Relaxed point defects in Ba2ZnN2 (I4/mmm)

Each is one defect in a periodic cell, named by the atoms that it adds and removes. Nearby atoms may have rearranged, and its site needn't be the most stable one. Unless it was free, the lattice is the bulk crystal's, which may come from another functional.

One N vacancy (Ba24N23Zn12), relaxed in r2SCAN:
59
Lattice="-8.349 8.349 0 -2.0873 -10.4363 6.4533 2.0873 10.4363 6.4533" pbc="T T T"
Zn 0 0 0.01
Zn -4.175 4.175 0.011
N -4.175 4.175 1.84
Ba -2.192 2.192 2.012
Ba -6.157 6.157 2.012
Ba 0 0 4.424
Ba -4.196 -4.196 4.5
Ba -8.362 -0.013 4.472
Ba -4.175 -0.009 4.478
Ba -8.358 4.174 4.478
Ba -4.175 4.175 4.511
Ba 0.009 4.175 4.478
Ba -4.174 8.358 4.478
Ba 0.013 8.362 4.472
Ba -4.153 12.545 4.5
N -2.093 -6.254 4.647
N -6.254 -2.093 4.647
N -2.032 -2.032 4.626
N -2.045 2.045 4.613
N -6.304 6.304 4.613
N -6.317 10.381 4.626
N -2.095 10.442 4.647
N -6.256 14.603 4.647
N -6.241 2.108 4.656
N -2.108 6.241 4.656
Zn -2.07 2.07 6.442
Zn -6.279 6.279 6.442
Zn -2.091 -6.284 6.472
Zn -6.284 -2.091 6.472
Zn -2.066 -2.066 6.451
Zn -6.254 2.095 6.475
Zn -2.095 6.254 6.475
Zn -6.283 10.415 6.451
Zn -2.065 10.44 6.472
Zn -6.258 14.633 6.472
N -2.095 -6.304 8.298
N -6.304 -2.095 8.298
N -2.101 -2.101 8.275
N -6.286 2.063 8.301
N -2.096 2.096 8.265
N -6.253 6.253 8.265
N -2.063 6.286 8.301
N -2.046 10.444 8.298
N -6.248 10.45 8.275
N -6.255 14.653 8.298
Ba 0 0 8.42
Ba -4.147 -4.147 8.479
Ba -4.154 0.005 8.469
Ba -8.245 0.104 8.472
Ba -8.344 4.195 8.469
Ba -4.175 4.175 8.468
Ba -0.005 4.154 8.469
Ba -0.104 8.245 8.472
Ba -4.195 8.344 8.469
Ba -4.202 12.496 8.479
Ba -2.075 2.075 10.918
Ba -6.274 6.274 10.918
N 0 0 11.062
N -4.175 4.175 11.101
